Relaxed surfaces of Sn16O31 (Fmm2)

Miller indices refer to the conventional cell with roughly a = 13.4 Å, b = 12.8 Å, c = 13.4 Å. A slab's termination, or an adsorbate's site, needn't be the most stable one. Unless it was free, the lattice is the bulk crystal's, which may come from another functional.

A (101) slab (93 O and 48 Sn atoms), relaxed in r2SCAN with the first 62 atoms held:
141
Lattice="9.5224 0 0 0 12.8002 0 0 0 28.0578" pbc="T T F"
O 3.803 1.595 11.381
O 8.567 1.605 11.388
O 3.82 4.793 11.396
O 8.553 4.813 11.351
O 3.82 8.007 11.396
O 8.553 7.987 11.351
O 3.803 11.205 11.381
O 8.567 11.196 11.388
O 1.415 0 11.916
O 6.196 0 11.924
O 1.417 3.2 11.907
O 6.173 3.183 11.901
O 1.427 6.4 11.904
O 1.417 9.6 11.907
O 6.173 9.617 11.901
Sn 2.342 1.6 12.83
Sn 7.116 1.603 12.85
Sn 2.335 4.8 12.837
Sn 7.059 4.833 12.792
Sn 2.335 8 12.837
Sn 7.059 7.967 12.792
Sn 2.342 11.2 12.83
Sn 7.116 11.197 12.85
O 8.006 3.236 13.744
O 8.006 9.564 13.744
O 3.258 0 13.756
O 8.048 0 13.787
O 3.255 3.2 13.755
O 3.256 6.4 13.758
O 8.019 6.4 13.758
O 3.255 9.6 13.755
O 0.892 1.607 14.306
O 5.646 1.605 14.292
O 0.877 4.805 14.289
O 5.609 4.813 14.278
O 0.877 7.995 14.289
O 5.609 7.987 14.278
O 0.892 11.193 14.306
O 5.646 11.196 14.292
Sn 4.724 0 15.198
Sn 4.702 3.2 15.21
Sn 9.457 3.213 15.204
Sn 4.69 6.4 15.232
Sn 9.476 6.4 15.224
Sn 4.702 9.6 15.21
Sn 9.457 9.587 15.204
Sn 9.511 0 15.259
O 3.764 1.587 16.112
O 3.778 4.796 16.149
O 8.536 4.805 16.142
O 3.778 8.005 16.149
O 8.536 7.995 16.142
O 3.764 11.214 16.112
O 8.553 1.607 16.157
O 8.553 11.193 16.157
O 6.16 0 16.665
O 1.384 3.217 16.662
O 6.151 3.2 16.668
O 1.407 6.4 16.685
O 6.148 6.4 16.677
O 1.384 9.584 16.662
O 6.151 9.6 16.668
O 6.47 0 6.996
O 1.682 3.242 7.013
O 6.436 3.203 7.012
O 1.746 6.4 7.013
O 6.434 6.4 7.014
O 1.682 9.558 7.013
O 6.436 9.597 7.012
Sn 2.318 1.624 8.035
Sn 7.043 1.603 8.047
Sn 7.053 4.801 8.041
Sn 7.053 7.999 8.041
Sn 2.318 11.176 8.035
Sn 7.043 11.197 8.047
Sn 2.323 4.817 8.071
Sn 2.323 7.983 8.071
O 3.419 0 8.894
O 8.17 0 8.899
O 3.401 3.214 8.919
O 8.161 3.198 8.897
O 8.17 6.4 8.891
O 3.401 9.586 8.919
O 8.161 9.603 8.897
O 3.429 6.4 8.972
O 0.937 1.598 9.546
O 0.937 11.202 9.546
O 5.704 1.601 9.558
O 0.946 4.799 9.557
O 5.737 4.798 9.589
O 0.946 8.001 9.557
O 5.737 8.002 9.589
O 5.704 11.199 9.558
Sn 9.489 3.2 10.446
Sn 9.509 6.4 10.438
Sn 9.489 9.601 10.446
Sn 4.745 0 10.469
Sn 9.489 0 10.46
Sn 4.731 3.193 10.456
Sn 4.789 6.4 10.517
Sn 4.731 9.607 10.456
Sn 2.273 1.564 17.552
Sn 7.073 1.602 17.601
Sn 2.321 4.792 17.605
Sn 7.078 4.801 17.597
Sn 2.321 8.008 17.605
Sn 7.078 7.999 17.597
Sn 2.273 11.236 17.552
Sn 7.073 11.199 17.601
O 3.283 0 18.487
O 8.04 0 18.493
O 3.255 3.158 18.472
O 8.038 3.202 18.494
O 3.284 6.4 18.489
O 8.043 6.4 18.494
O 3.255 9.643 18.472
O 8.038 9.598 18.494
O 0.942 1.582 19.112
O 5.738 1.6 19.137
O 0.982 4.798 19.146
O 5.727 4.796 19.128
O 0.982 8.003 19.146
O 5.727 8.005 19.128
O 0.942 11.219 19.112
O 5.738 11.201 19.137
Sn 4.625 0 20.009
Sn 9.376 0 20.021
Sn 4.61 3.194 19.984
Sn 9.39 3.203 20.005
Sn 4.625 6.4 20
Sn 9.393 6.4 20.006
Sn 4.61 9.606 19.984
Sn 9.39 9.597 20.005
O 4.028 1.602 21.041
O 4.004 4.795 21.014
O 8.786 4.802 21.038
O 4.004 8.005 21.014
O 8.786 7.998 21.038
O 4.028 11.198 21.041
O 8.804 1.606 21.055
O 8.804 11.194 21.055

A (111) slab (62 O and 32 Sn atoms), relaxed in r2SCAN with the first 39 atoms held:
94
Lattice="9.2754 0 0 -4.4161 8.1892 0 0 0 29.0511" pbc="T T F"
O 6.361 3.43 11.401
O -0.499 7.51 11.394
O 3.76 2.191 11.917
O -3.087 6.29 11.929
Sn 2.65 3.92 12.114
Sn -4.198 8.023 12.127
O 8.403 1.579 12.343
O 1.57 5.675 12.353
O 5.802 0.346 12.87
O -1.013 4.456 12.896
Sn 3.755 0.495 13.082
Sn 6.2 4.596 13.1
O 1.705 0.636 13.297
O 4.141 4.721 13.283
O 1.57 3.51 13.838
O 3.948 7.603 13.814
Sn 7.29 1.167 14.028
Sn 0.489 5.266 14.076
O 6.189 2.893 14.258
O -0.648 6.991 14.271
O 3.592 1.654 14.78
O 5.986 5.757 14.793
Sn 1.547 1.797 14.998
Sn 3.912 5.887 14.982
O -0.499 1.955 15.205
O 6.175 0.713 15.708
O -0.648 4.826 15.756
Sn 5.077 2.454 15.947
Sn -1.784 6.551 15.95
O 1.545 0.103 16.166
O 3.948 4.179 16.162
O 1.386 2.963 16.692
O 3.816 7.06 16.692
Sn -0.661 3.107 16.908
Sn 1.75 7.17 16.853
O 6.565 3.257 17.117
O -0.298 7.355 17.122
O 3.987 2.027 17.653
O -2.871 6.125 17.653
O -1.329 4.712 7.011
O 5.701 0.661 7.065
Sn 3.717 0.571 7.204
O 4.21 4.941 7.417
Sn 6.123 4.69 7.644
O 1.252 3.62 8.031
O 3.894 7.804 8.102
Sn 7.061 1.069 8.422
Sn 0.136 5.204 8.38
O -0.798 7.056 8.514
O 6.071 2.947 8.604
O 3.342 1.768 8.986
Sn 3.767 6.072 9.1
O 5.856 5.955 9.167
Sn 1.367 2.096 9.315
O -0.709 2.11 9.446
O 1.7 6.179 9.371
O 5.916 0.85 10.084
O -0.936 4.947 10.064
Sn 4.837 2.608 10.215
Sn -1.949 6.77 10.24
O 1.345 0.324 10.403
O 3.72 4.336 10.362
O 3.598 7.194 10.927
O 1.137 3.165 11.006
Sn -0.91 3.26 11.2
Sn 1.567 7.327 11.166
Sn 2.842 3.744 17.883
Sn -4.001 7.861 17.871
O -0.629 1.416 18.131
O 1.787 5.482 18.113
O 6.096 0.198 18.575
O -0.761 4.318 18.614
Sn 4.057 0.362 18.778
Sn 6.471 4.459 18.774
O 1.973 0.365 18.995
O 4.396 4.46 18.997
O 1.786 3.299 19.649
O 4.223 7.398 19.645
Sn 7.561 0.971 19.924
O 6.497 2.787 19.876
Sn 0.721 5.071 19.939
O -0.332 6.891 19.896
O 3.728 1.54 20.484
O 6.162 5.632 20.486
Sn 1.647 1.466 20.645
Sn 4.086 5.57 20.646
O -0.217 1.729 21.048
O 2.222 5.83 21.046
Sn 5.264 2.442 21.401
Sn -1.581 6.536 21.406
O 6.342 0.836 21.594
O -0.498 4.936 21.611
O 4.443 4.069 22.03
O -2.409 8.16 22.033
